Relaxed structures from a DFT study of Ti on Si's site at the C core of the basal 30° Shockley partial in SiC (P63mc)

They can include metastable forms and reference structures, such as a clean host or a free molecule. Learned potentials proposed many of the starting structures, and made any amorphous part.

The defect in the dipole's cell (C448Si447Ti), relaxed in r2SCAN:
896
Lattice="19.1785 -20.1684 -0.681 18.2296 20.1684 0.7312 0 0 12.3107" pbc="T T T"
Si 11.87 0.278 0.042
Si 17.149 0.313 0.034
Si 20.817 -2.199 0.134
C 15.401 -0.328 0.091
C 17.269 -17.956 0.194
Si 20.832 -17.331 0.2
C 20.896 -5.353 0.243
Si 19.105 -4.728 0.23
C 19.052 -2.833 0.159
C 24.431 -2.799 0.186
Si 15.492 -2.218 0.193
Si 26.208 -2.137 0.198
C 15.552 -15.434 0.287
C 20.886 -15.441 0.253
Si 19.113 -14.808 0.262
C 19.141 -12.913 0.293
C 24.502 -12.925 0.319
Si 15.585 -12.288 0.326
Si 20.925 -12.289 0.295
C 15.592 -10.404 0.325
C 20.932 -10.397 0.305
Si 17.369 -9.772 0.303
Si 22.714 -9.761 0.327
C 17.361 -7.879 0.285
C 22.705 -7.86 0.32
Si 15.582 -7.261 0.298
Si 20.918 -7.243 0.285
C 15.562 -5.375 0.271
Si 13.781 -4.755 0.309
Si 24.472 -4.695 0.28
C 13.742 -2.861 0.273
Si 10.246 -2.32 0.324
C 13.806 -12.904 0.365
C 10.257 -10.392 0.426
C 26.288 -10.4 0.389
Si 12.037 -9.776 0.375
C 12.033 -7.894 0.355
Si 10.252 -7.289 0.415
Si 26.284 -7.21 0.395
C 10.248 -5.418 0.417
C 26.28 -5.298 0.361
Si 28.071 -9.764 0.456
C 28.066 -7.852 0.48
Si 8.479 -4.792 0.492
Si 29.894 -4.697 0.545
C 8.488 -2.915 0.53
C 31.672 -5.349 0.598
C 29.939 -2.8 0.605
Si 4.991 -2.221 0.649
Si 8.662 0.258 0.598
C 3.215 -2.846 0.666
Si 31.752 -2.191 0.691
C 5.051 -0.326 0.758
C 31.879 -0.296 0.838
Si 3.31 0.314 0.783
Si 35.418 0.321 0.839
Si 30.141 0.345 0.911
C 3.421 2.204 0.879
Si 7.052 2.79 0.949
C 8.855 2.124 1.005
C 30.202 2.243 1.026
Si 33.739 2.846 0.963
C 7.092 4.689 1.004
Si 5.304 5.34 0.97
Si 7.112 7.865 1.047
Si 28.48 2.971 1.143
Si 10.704 5.317 1.141
Si 32.017 5.374 1.07
C 10.694 7.226 1.136
C 28.491 4.827 1.164
Si 26.71 5.42 1.241
C 26.709 7.296 1.232
Si 12.475 7.861 1.213
Si 28.488 7.903 1.172
C 12.466 9.759 1.22
Si 24.926 10.397 1.226
C 24.927 12.278 1.22
C 24.998 2.252 1.316
C 12.501 4.692 1.268
C 23.182 4.752 1.323
Si 16.079 5.352 1.332
Si 21.405 5.372 1.344
C 16.053 7.248 1.288
C 21.384 7.264 1.311
Si 17.829 7.877 1.307
Si 23.154 7.895 1.285
C 17.818 9.766 1.294
C 23.149 9.774 1.266
Si 14.25 10.393 1.265
Si 19.596 10.398 1.293
C 14.253 12.293 1.284
C 19.602 12.292 1.299
Si 12.472 12.925 1.251
Si 17.826 12.915 1.309
Si 23.156 12.906 1.268
C 17.85 14.805 1.34
C 23.171 14.789 1.299
Si 16.079 15.439 1.34
Si 21.407 15.429 1.336
Si 25.073 0.353 1.438
C 14.344 2.193 1.427
C 19.708 2.216 1.43
Si 12.529 2.794 1.363
Si 17.92 2.838 1.43
Si 23.224 2.864 1.373
C 17.867 4.727 1.361
C 16.129 17.334 1.401
Si 17.919 17.964 1.418
C 23.342 -0.297 1.527
Si 19.808 0.321 1.536
C 17.998 19.859 1.496
C 18.061 -0.321 1.577
Si 14.452 0.301 1.6
C 19.928 -17.958 1.724
Si 18.165 -17.328 1.742
C 16.394 -2.846 1.731
C 21.729 -2.822 1.696
Si 18.15 -2.21 1.686
Si 23.5 -2.181 1.69
C 12.659 -0.348 1.69
C 18.215 -15.439 1.796
Si 16.446 -14.805 1.826
Si 21.793 -14.815 1.801
C 21.819 -12.915 1.832
Si 18.252 -12.289 1.836
C 18.26 -10.401 1.841
Si 20.038 -9.767 1.84
C 14.694 -7.881 1.846
C 20.03 -7.871 1.826
Si 18.247 -7.252 1.817
C 18.225 -5.364 1.78
C 23.581 -5.334 1.821
Si 16.441 -4.739 1.792
Si 21.781 -4.717 1.776
C 27.206 -2.72 1.817
Si 12.827 -2.232 1.802
C 16.471 -12.912 1.856
Si 12.924 -12.276 1.914
Si 23.607 -12.293 1.855
C 12.928 -10.398 1.906
C 23.61 -10.395 1.872
Si 14.702 -9.771 1.867
Si 25.393 -9.758 1.918
C 25.387 -7.846 1.923
Si 12.913 -7.267 1.882
Si 23.597 -7.229 1.863
C 12.893 -5.379 1.864
Si 11.112 -4.759 1.938
Si 27.19 -4.653 1.905
C 11.065 -2.829 1.94
Si 9.364 -9.777 1.974
C 9.361 -7.901 1.959
Si 7.587 -7.28 2.019
Si 28.965 -7.221 2.037
C 7.595 -5.405 2.04
C 28.975 -5.316 2.053
Si 5.836 -4.751 2.101
Si 7.665 -2.257 2.109
Si 29.051 -2.158 2.145
Si 32.58 -4.721 2.161
C 5.874 -2.856 2.159
C 32.63 -2.824 2.229
Si 2.342 -2.209 2.216
C 7.83 -0.363 2.197
Si 34.429 -2.2 2.267
C 2.409 -0.314 2.297
Si 0.66 0.319 2.319
Si 6.021 0.287 2.278
Si 27.635 0.55 2.348
C 34.518 -0.305 2.367
Si 32.76 0.33 2.403
Si 4.343 2.82 2.436
C 29.273 -0.293 2.456
C 6.126 2.175 2.453
C 32.844 2.22 2.497
C 4.395 4.714 2.493
Si 9.784 2.734 2.635
Si 31.092 2.862 2.567
C 9.795 4.653 2.638
C 31.125 4.75 2.615
Si 8.003 5.313 2.569
C 8.009 7.225 2.591
C 27.62 2.369 2.706
Si 29.37 5.418 2.695
C 29.377 7.295 2.703
Si 9.794 7.856 2.662
C 9.787 9.761 2.686
Si 11.569 10.396 2.75
Si 25.852 2.918 2.826
C 25.828 4.79 2.799
Si 13.399 5.334 2.808
Si 24.054 5.396 2.846
C 13.377 7.235 2.767
C 24.043 7.281 2.821
Si 15.156 7.869 2.815
Si 20.494 7.884 2.847
Si 25.818 7.902 2.777
C 15.144 9.761 2.81
C 20.485 9.769 2.83
C 25.815 9.775 2.757
Si 16.926 10.395 2.831
Si 22.261 10.401 2.809
C 11.569 12.303 2.775
C 16.931 12.292 2.843
C 22.266 12.288 2.81
Si 15.152 12.917 2.832
Si 20.494 12.914 2.839
C 11.61 2.14 2.903
C 22.357 2.23 2.931
C 15.193 4.716 2.873
C 20.528 4.736 2.895
Si 18.747 5.361 2.893
C 18.721 7.255 2.853
C 15.177 14.809 2.863
C 20.514 14.8 2.869
Si 18.746 15.435 2.888
C 18.791 17.329 2.946
C 26.054 -0.247 2.991
Si 22.446 0.335 3.047
C 17.04 2.207 2.978
Si 15.242 2.826 2.954
Si 20.578 2.848 2.954
C 15.403 -0.333 3.131
C 20.7 -0.311 3.094
Si 17.15 0.311 3.089
C 19.05 -2.834 3.239
Si 20.815 -2.199 3.214
C 17.268 -17.956 3.271
Si 20.835 -17.333 3.275
C 20.888 -15.442 3.33
Si 19.114 -14.809 3.34
C 15.562 -5.376 3.345
C 20.895 -5.353 3.322
Si 19.104 -4.729 3.308
C 13.742 -2.866 3.328
C 24.448 -2.787 3.263
Si 15.491 -2.222 3.257
Si 26.236 -2.117 3.282
Si 11.792 0.257 3.294
C 15.553 -15.434 3.364
C 13.807 -12.904 3.442
C 19.141 -12.913 3.37
C 24.5 -12.923 3.396
Si 15.585 -12.288 3.402
Si 20.926 -12.29 3.372
C 15.592 -10.404 3.4
C 20.932 -10.398 3.382
Si 17.369 -9.772 3.38
Si 22.714 -9.763 3.405
C 12.033 -7.894 3.432
C 17.362 -7.879 3.361
C 22.705 -7.862 3.398
Si 15.582 -7.261 3.376
Si 20.918 -7.244 3.364
C 26.282 -5.298 3.436
Si 13.782 -4.758 3.381
Si 24.478 -4.689 3.357
C 10.257 -10.391 3.504
C 26.288 -10.402 3.467
Si 12.037 -9.776 3.451
Si 28.07 -9.764 3.533
Si 10.252 -7.289 3.482
Si 26.284 -7.209 3.472
C 10.247 -5.418 3.486
C 28.066 -7.852 3.557
Si 8.475 -4.794 3.578
Si 29.893 -4.698 3.628
C 8.473 -2.921 3.635
Si 10.227 -2.317 3.589
C 31.671 -5.349 3.677
C 3.216 -2.845 3.735
C 29.935 -2.802 3.695
Si 4.995 -2.223 3.716
Si 31.747 -2.186 3.776
C 5.075 -0.328 3.789
Si 3.323 0.311 3.835
Si 8.595 0.264 3.832
C 31.859 -0.292 3.934
Si 35.419 0.322 3.917
Si 30.101 0.353 4.006
C 3.427 2.201 3.954
Si 7.038 2.802 4.033
Si 33.739 2.846 4.04
Si 5.301 5.343 4.049
C 8.816 2.14 4.099
C 30.204 2.241 4.11
C 7.084 4.695 4.083
Si 32.018 5.375 4.148
Si 7.112 7.862 4.124
C 10.219 -0.509 4.152
Si 28.474 2.928 4.23
C 28.486 4.802 4.245
Si 10.701 5.299 4.208
C 10.691 7.215 4.209
C 12.505 4.691 4.337
Si 26.712 5.414 4.319
C 26.71 7.293 4.309
Si 12.474 7.856 4.289
Si 28.487 7.905 4.25
C 12.465 9.756 4.298
C 23.149 9.774 4.342
Si 14.249 10.392 4.342
Si 24.926 10.397 4.303
C 24.927 12.277 4.296
Si 12.472 12.925 4.328
Si 23.157 12.907 4.343
C 24.998 2.261 4.391
Si 12.539 2.798 4.432
Si 23.225 2.865 4.448
C 17.866 4.725 4.439
C 23.182 4.753 4.4
Si 16.078 5.35 4.41
Si 21.405 5.373 4.421
C 16.053 7.247 4.366
C 21.384 7.264 4.388
Si 17.828 7.876 4.385
Si 23.154 7.895 4.362
C 17.818 9.765 4.372
Si 19.596 10.398 4.371
C 14.252 12.293 4.362
C 19.602 12.291 4.377
Si 17.826 12.915 4.387
C 17.85 14.804 4.418
C 23.172 14.79 4.369
Si 16.079 15.439 4.417
Si 21.407 15.43 4.41
Si 25.113 0.37 4.499
C 14.359 2.192 4.498
C 19.705 2.215 4.508
Si 17.917 2.836 4.507
C 16.13 17.334 4.478
Si 17.918 17.964 4.495
C 23.363 -0.289 4.588
Si 19.798 0.32 4.615
C 17.997 19.859 4.576
C 12.847 -0.366 4.749
C 18.042 -0.32 4.655
Si 14.537 0.298 4.663
C 19.933 -17.96 4.801
Si 18.167 -17.329 4.819
C 16.383 -2.842 4.809
C 21.734 -2.82 4.771
Si 18.143 -2.209 4.764
Si 23.505 -2.174 4.763
C 18.216 -15.439 4.874
Si 16.446 -14.805 4.903
Si 21.79 -14.812 4.88
C 16.471 -12.912 4.933
C 21.818 -12.914 4.909
Si 18.252 -12.29 4.914
Si 23.607 -12.294 4.933
C 18.259 -10.401 4.919
Si 14.707 -9.778 4.945
Si 20.038 -9.768 4.918
C 14.706 -7.894 4.924
C 20.029 -7.872 4.904
Si 18.246 -7.252 4.895
Si 23.597 -7.229 4.939
C 12.928 -5.42 4.941
C 18.222 -5.364 4.858
C 23.582 -5.334 4.895
Si 16.436 -4.737 4.87
Si 21.784 -4.716 4.853
C 27.197 -2.73 4.898
Si 12.873 -2.261 4.877
Si 12.924 -12.275 4.991
C 12.929 -10.397 4.983
C 23.61 -10.396 4.951
Si 25.393 -9.758 4.995
C 9.364 -7.894 5.037
C 25.388 -7.846 5
Si 12.93 -7.288 4.959
Si 11.154 -4.841 5.012
Si 27.188 -4.656 4.984
C 11.168 -3.012 5.01
Si 9.365 -9.774 5.051
Si 7.586 -7.284 5.096
Si 28.964 -7.223 5.115
C 7.587 -5.413 5.117
C 28.972 -5.32 5.132
Si 5.826 -4.761 5.179
Si 32.582 -4.722 5.238
C 5.84 -2.874 5.238
Si 7.599 -2.257 5.185
Si 29.021 -2.147 5.224
C 32.635 -2.827 5.304
Si 2.349 -2.21 5.292
Si 34.431 -2.2 5.344
C 7.608 -0.362 5.262
C 2.429 -0.314 5.368
C 34.525 -0.306 5.442
Si 0.669 0.317 5.394
Si 5.924 0.298 5.364
C 29.161 -0.262 5.517
Si 32.772 0.331 5.472
C 6.103 2.185 5.534
Si 4.335 2.83 5.516
C 32.848 2.221 5.575
Si 31.096 2.864 5.641
C 4.389 4.72 5.571
Si 8.004 5.31 5.645
Si 9.802 2.737 5.705
C 9.799 4.652 5.714
C 31.127 4.752 5.692
C 8.009 7.223 5.669
Si 9.794 7.853 5.737
C 27.591 2.373 5.779
Si 29.372 5.42 5.764
C 13.376 7.232 5.844
C 29.378 7.296 5.778
C 9.787 9.758 5.762
C 25.816 9.777 5.835
Si 11.569 10.395 5.827
C 10.241 -0.521 5.889
Si 25.837 2.928 5.9
C 25.822 4.797 5.878
Si 13.396 5.329 5.886
Si 24.051 5.4 5.923
C 18.722 7.255 5.93
C 24.042 7.283 5.899
Si 15.155 7.867 5.892
Si 20.494 7.884 5.925
Si 25.818 7.903 5.854
C 15.144 9.76 5.887
C 20.486 9.769 5.908
Si 16.925 10.395 5.908
Si 22.262 10.4 5.886
C 11.569 12.302 5.853
C 16.931 12.291 5.921
C 22.267 12.289 5.886
Si 15.152 12.916 5.91
Si 20.494 12.914 5.916
C 15.178 14.808 5.941
C 20.515 14.801 5.945
C 25.947 -0.284 6.047
C 11.641 2.154 5.963
C 22.361 2.23 6.008
Si 15.239 2.825 6.033
Si 20.58 2.847 6.031
C 15.192 4.714 5.952
C 20.529 4.735 5.972
Si 18.747 5.361 5.97
Si 18.748 15.436 5.965
C 18.794 17.33 6.023
Si 22.458 0.335 6.115
Si 27.589 0.554 6.143
C 17.038 2.207 6.059
C 15.398 -0.33 6.241
C 20.708 -0.311 6.166
Si 11.866 0.264 6.199
Si 17.148 0.312 6.186
C 17.269 -17.957 6.349
C 19.051 -2.833 6.314
C 24.431 -2.799 6.342
Si 15.492 -2.219 6.347
Si 20.817 -2.199 6.289
Si 20.836 -17.333 6.355
C 15.552 -15.434 6.442
C 20.888 -15.442 6.408
Si 19.114 -14.809 6.418
C 19.141 -12.913 6.448
Si 20.926 -12.29 6.45
C 17.362 -7.879 6.44
Si 20.918 -7.244 6.441
C 15.562 -5.376 6.426
C 20.896 -5.353 6.398
Si 19.105 -4.728 6.385
Si 24.472 -4.695 6.435
C 13.743 -2.864 6.426
Si 26.208 -2.137 6.353
C 13.806 -12.904 6.52
C 24.503 -12.927 6.474
Si 15.585 -12.288 6.481
C 15.592 -10.404 6.481
C 20.932 -10.398 6.46
C 26.288 -10.402 6.544
Si 12.037 -9.776 6.53
Si 17.369 -9.772 6.459
Si 22.714 -9.762 6.482
C 12.034 -7.895 6.51
C 22.705 -7.86 6.475
Si 15.582 -7.261 6.454
C 26.28 -5.298 6.516
Si 13.782 -4.757 6.463
Si 10.246 -2.326 6.48
C 10.257 -10.392 6.581
Si 28.07 -9.765 6.61
C 28.066 -7.853 6.635
Si 10.253 -7.291 6.569
Si 26.284 -7.21 6.55
C 10.25 -5.422 6.57
Si 8.479 -4.798 6.639
Si 29.894 -4.697 6.701
C 8.488 -2.929 6.668
Si 8.65 0.229 6.719
C 31.672 -5.349 6.754
C 3.212 -2.848 6.818
C 29.939 -2.8 6.76
Si 4.99 -2.228 6.8
Si 31.752 -2.191 6.846
C 5.054 -0.333 6.893
Si 3.315 0.311 6.93
C 31.879 -0.296 6.993
Si 35.419 0.321 6.994
C 3.427 2.201 7.036
Si 30.141 0.345 7.067
Si 7.056 2.781 7.105
Si 33.739 2.846 7.118
Si 5.306 5.336 7.126
C 8.851 2.101 7.166
C 30.202 2.243 7.182
C 7.093 4.682 7.161
Si 32.017 5.374 7.226
Si 7.112 7.862 7.202
Si 28.48 2.971 7.298
C 28.491 4.827 7.319
Si 10.702 5.304 7.284
C 10.692 7.218 7.285
Si 28.488 7.903 7.328
C 12.501 4.688 7.419
Si 26.71 5.42 7.396
C 16.053 7.247 7.443
C 26.708 7.296 7.387
Si 12.474 7.857 7.366
Si 23.154 7.895 7.44
C 12.465 9.757 7.375
C 17.818 9.766 7.449
C 23.149 9.774 7.421
Si 14.249 10.392 7.42
Si 19.596 10.398 7.448
Si 24.926 10.396 7.382
C 14.253 12.293 7.439
C 24.927 12.277 7.375
Si 12.472 12.925 7.406
Si 23.156 12.904 7.422
C 24.998 2.252 7.472
Si 12.531 2.79 7.513
Si 23.224 2.864 7.528
C 17.867 4.727 7.516
C 23.182 4.752 7.478
Si 16.079 5.351 7.487
Si 21.405 5.372 7.499
C 21.384 7.264 7.466
Si 17.829 7.877 7.462
C 19.602 12.291 7.454
Si 17.826 12.915 7.464
C 17.851 14.804 7.495
C 23.169 14.784 7.45
Si 16.079 15.439 7.495
Si 21.406 15.428 7.49
Si 25.073 0.353 7.593
C 14.346 2.191 7.58
C 19.708 2.216 7.585
Si 17.92 2.838 7.584
C 16.13 17.334 7.556
Si 17.919 17.964 7.573
C 18.06 -0.321 7.731
C 23.342 -0.297 7.683
Si 19.808 0.321 7.691
C 17.999 19.859 7.652
Si 18.15 -2.21 7.841
Si 23.5 -2.181 7.845
C 12.672 -0.354 7.841
Si 14.46 0.3 7.753
C 19.931 -17.96 7.879
Si 18.166 -17.329 7.897
C 18.225 -5.364 7.936
Si 16.441 -4.739 7.947
Si 21.781 -4.717 7.932
C 16.393 -2.845 7.887
C 21.729 -2.822 7.851
C 18.216 -15.439 7.951
Si 16.447 -14.805 7.981
Si 21.794 -14.817 7.957
C 16.471 -12.913 8.011
C 21.82 -12.917 7.987
Si 18.252 -12.29 7.992
Si 23.607 -12.292 8.01
C 18.26 -10.402 7.996
C 23.61 -10.395 8.027
Si 14.703 -9.772 8.022
Si 20.039 -9.768 7.996
C 14.695 -7.881 8.002
C 20.03 -7.871 7.981
Si 12.914 -7.268 8.037
Si 18.247 -7.252 7.972
Si 23.597 -7.229 8.018
C 12.895 -5.382 8.019
C 23.581 -5.334 7.976
C 27.206 -2.72 7.973
Si 12.83 -2.237 7.957
Si 12.924 -12.276 8.069
C 12.928 -10.399 8.061
Si 9.364 -9.777 8.129
Si 25.393 -9.758 8.073
C 9.361 -7.902 8.114
C 25.387 -7.846 8.078
Si 11.114 -4.766 8.091
Si 27.19 -4.653 8.061
C 11.07 -2.841 8.09
Si 7.588 -7.28 8.174
Si 28.965 -7.222 8.192
C 7.595 -5.405 8.194
C 28.975 -5.316 8.208
Si 7.645 -2.289 8.234
C 7.76 -0.443 8.222
Si 5.83 -4.762 8.256
Si 32.58 -4.721 8.316
C 5.86 -2.877 8.312
Si 29.051 -2.158 8.301
C 32.631 -2.824 8.384
Si 2.344 -2.211 8.37
Si 34.43 -2.2 8.423
C 2.415 -0.316 8.449
Si 6.018 0.269 8.418
C 34.519 -0.305 8.522
Si 0.664 0.318 8.473
Si 27.635 0.55 8.504
C 29.273 -0.293 8.611
Si 32.761 0.33 8.558
C 6.141 2.163 8.615
Si 4.351 2.815 8.595
C 4.398 4.71 8.649
C 32.845 2.22 8.652
Si 31.092 2.861 8.723
Si 8.003 5.313 8.723
C 8.009 7.225 8.746
Si 9.797 2.743 8.802
C 9.8 4.661 8.788
C 31.125 4.75 8.771
Si 9.794 7.854 8.814
C 9.787 9.759 8.839
C 27.62 2.369 8.861
Si 29.37 5.418 8.85
C 13.376 7.234 8.921
C 29.377 7.295 8.859
Si 25.818 7.902 8.932
C 25.815 9.775 8.913
Si 11.57 10.396 8.905
C 11.569 12.303 8.93
Si 25.852 2.917 8.981
C 15.193 4.716 9.027
C 25.827 4.79 8.954
Si 13.397 5.333 8.961
Si 18.746 5.361 9.048
Si 24.054 5.396 9.001
C 18.721 7.255 9.008
C 24.043 7.281 8.977
Si 15.155 7.868 8.97
Si 20.494 7.884 9.003
C 15.144 9.761 8.965
C 20.485 9.769 8.986
Si 16.925 10.395 8.986
Si 22.261 10.4 8.964
C 16.931 12.292 8.998
C 22.266 12.287 8.965
Si 15.152 12.917 8.987
Si 20.494 12.913 8.994
C 15.177 14.809 9.019
C 20.514 14.799 9.024
Si 18.747 15.435 9.043
C 26.054 -0.247 9.146
C 11.623 2.14 9.058
C 17.041 2.207 9.133
C 22.357 2.23 9.087
Si 15.243 2.827 9.108
Si 20.578 2.848 9.109
C 20.528 4.736 9.05
C 18.791 17.329 9.101
C 20.7 -0.311 9.249
Si 17.153 0.311 9.245
Si 22.446 0.335 9.203
C 15.406 -0.332 9.288
C 17.269 -17.956 9.426
Si 20.836 -17.334 9.43
C 19.05 -2.833 9.395
C 24.447 -2.787 9.418
Si 15.492 -2.221 9.413
Si 20.814 -2.199 9.369
Si 26.235 -2.117 9.437
Si 11.831 0.26 9.437
C 15.553 -15.434 9.519
C 20.889 -15.443 9.485
Si 19.114 -14.809 9.495
C 19.141 -12.914 9.526
Si 20.926 -12.29 9.527
C 20.932 -10.398 9.538
Si 17.369 -9.772 9.535
C 17.362 -7.879 9.517
Si 15.582 -7.261 9.531
Si 20.918 -7.244 9.519
C 15.562 -5.375 9.501
C 20.895 -5.353 9.478
Si 13.782 -4.758 9.537
Si 19.104 -4.728 9.464
Si 24.478 -4.689 9.512
C 13.741 -2.865 9.485
C 13.807 -12.904 9.597
C 24.498 -12.919 9.552
Si 15.585 -12.288 9.557
C 15.593 -10.404 9.556
C 26.288 -10.4 9.621
Si 12.036 -9.775 9.606
Si 22.714 -9.763 9.56
C 12.033 -7.893 9.587
C 22.705 -7.862 9.553
Si 10.251 -7.289 9.638
Si 26.284 -7.21 9.627
C 10.246 -5.417 9.642
C 26.282 -5.298 9.592
C 10.256 -10.391 9.66
Si 28.071 -9.765 9.688
C 28.066 -7.853 9.712
Si 8.472 -4.793 9.734
Si 10.235 -2.338 9.728
C 31.671 -5.349 9.832
Si 29.893 -4.698 9.783
C 8.467 -2.912 9.787
C 3.215 -2.847 9.892
C 29.935 -2.802 9.85
Si 4.995 -2.229 9.87
Si 31.747 -2.186 9.931
C 5.078 -0.333 9.945
Si 3.325 0.309 9.99
Ti 8.583 0.261 9.973
C 31.859 -0.292 10.089
Si 35.421 0.322 10.072
C 3.429 2.2 10.11
Si 30.101 0.353 10.162
Si 7.048 2.816 10.203
Si 33.739 2.846 10.195
C 7.08 4.708 10.241
Si 5.299 5.348 10.205
C 10.308 -0.548 10.281
C 30.204 2.241 10.266
C 8.854 2.256 10.311
Si 32.018 5.374 10.303
Si 7.111 7.864 10.279
Si 28.474 2.928 10.385
C 28.486 4.803 10.401
Si 10.704 5.309 10.366
C 10.693 7.221 10.363
Si 12.475 7.858 10.444
Si 28.487 7.905 10.406
C 24.998 2.261 10.546
C 12.506 4.695 10.493
Si 26.712 5.414 10.475
C 16.052 7.247 10.521
C 21.384 7.264 10.543
C 26.709 7.294 10.465
Si 17.828 7.876 10.54
Si 23.154 7.895 10.517
C 12.466 9.758 10.453
C 17.818 9.765 10.527
C 23.149 9.775 10.498
Si 14.249 10.392 10.498
Si 19.596 10.398 10.526
Si 24.926 10.397 10.459
C 14.253 12.293 10.517
C 19.602 12.291 10.533
C 24.928 12.278 10.453
Si 12.472 12.925 10.484
Si 17.827 12.915 10.542
Si 23.156 12.904 10.499
C 23.17 14.785 10.527
Si 12.545 2.803 10.589
Si 23.224 2.866 10.603
C 17.865 4.726 10.595
C 23.182 4.753 10.555
Si 16.077 5.35 10.565
Si 21.405 5.373 10.576
C 17.851 14.804 10.573
Si 16.08 15.439 10.573
Si 21.407 15.428 10.566
C 16.131 17.334 10.634
C 23.363 -0.289 10.743
Si 25.113 0.37 10.654
C 14.364 2.196 10.655
C 19.705 2.215 10.664
Si 17.917 2.836 10.663
Si 17.92 17.963 10.651
C 18 19.859 10.731
C 18.043 -0.319 10.812
Si 14.549 0.304 10.823
Si 19.798 0.32 10.771
C 21.733 -2.82 10.926
Si 18.143 -2.208 10.92
Si 23.505 -2.173 10.918
C 12.862 -0.357 10.913
C 19.932 -17.96 10.956
Si 18.167 -17.329 10.974
C 18.216 -15.439 11.029
Si 21.789 -14.81 11.035
C 18.221 -5.363 11.014
Si 16.436 -4.737 11.026
Si 21.783 -4.716 11.008
C 16.382 -2.841 10.965
Si 12.873 -2.257 11.035
Si 16.446 -14.805 11.059
C 16.471 -12.912 11.089
C 21.817 -12.913 11.065
Si 12.924 -12.275 11.146
Si 18.252 -12.289 11.069
Si 23.606 -12.291 11.089
C 12.929 -10.397 11.139
C 18.259 -10.401 11.074
C 23.61 -10.394 11.106
Si 14.707 -9.777 11.1
Si 20.038 -9.768 11.073
C 14.705 -7.894 11.079
C 20.029 -7.871 11.059
Si 12.93 -7.288 11.115
Si 18.245 -7.252 11.05
Si 23.597 -7.229 11.095
C 12.928 -5.42 11.097
C 23.582 -5.334 11.05
Si 27.188 -4.656 11.139
C 27.197 -2.73 11.054
Si 9.365 -9.773 11.207
Si 25.394 -9.757 11.151
C 9.364 -7.893 11.193
C 25.388 -7.845 11.156
Si 11.153 -4.843 11.17
C 11.165 -3.014 11.169
Si 7.587 -7.281 11.253
Si 28.964 -7.223 11.27
C 7.587 -5.408 11.276
C 28.972 -5.32 11.287
Si 5.824 -4.762 11.336
Si 32.582 -4.722 11.393
C 5.835 -2.877 11.395
Si 7.592 -2.264 11.359
Si 2.35 -2.21 11.449
Si 29.021 -2.147 11.379
C 32.635 -2.827 11.46
Si 34.432 -2.2 11.499
C 7.561 -0.397 11.546
C 2.432 -0.314 11.526
Si 0.671 0.317 11.55
Si 5.904 0.302 11.533
C 34.525 -0.306 11.597
Si 32.772 0.331 11.627
C 29.161 -0.262 11.672
C 6.099 2.189 11.692
C 32.848 2.221 11.73
Si 4.331 2.833 11.673
C 4.388 4.723 11.727
Si 31.096 2.864 11.797
C 31.127 4.752 11.847
Si 8.007 5.322 11.804
C 8.009 7.231 11.825
C 27.591 2.373 11.934
Si 9.812 2.786 11.873
C 9.809 4.688 11.887
Si 29.372 5.42 11.919
C 29.378 7.296 11.933
Si 9.795 7.856 11.894
C 9.788 9.761 11.918
C 10.239 -0.506 12.032
C 25.822 4.797 12.033
Si 13.396 5.332 12.044
C 13.375 7.234 12.001
Si 15.155 7.868 12.048
Si 25.818 7.903 12.009
C 15.144 9.761 12.043
C 25.816 9.777 11.99
Si 11.57 10.396 11.983
Si 22.262 10.401 12.042
C 11.569 12.303 12.008
C 22.267 12.289 12.043
C 11.643 2.169 12.121
Si 25.837 2.928 12.056
C 15.191 4.716 12.109
C 20.529 4.736 12.128
Si 18.747 5.361 12.125
Si 24.051 5.4 12.078
C 18.722 7.255 12.085
C 24.042 7.283 12.054
Si 20.494 7.884 12.08
C 20.486 9.769 12.063
Si 16.925 10.395 12.064
C 16.931 12.291 12.076
Si 15.152 12.916 12.065
Si 20.494 12.914 12.072
C 15.178 14.808 12.096
C 20.515 14.801 12.102
Si 18.748 15.436 12.121
C 25.947 -0.284 12.203
C 17.038 2.207 12.216
C 22.361 2.23 12.164
Si 15.24 2.827 12.191
Si 20.58 2.847 12.186
C 18.795 17.331 12.179
C 20.708 -0.311 12.322
Si 22.458 0.335 12.27
Si 27.589 0.554 12.298
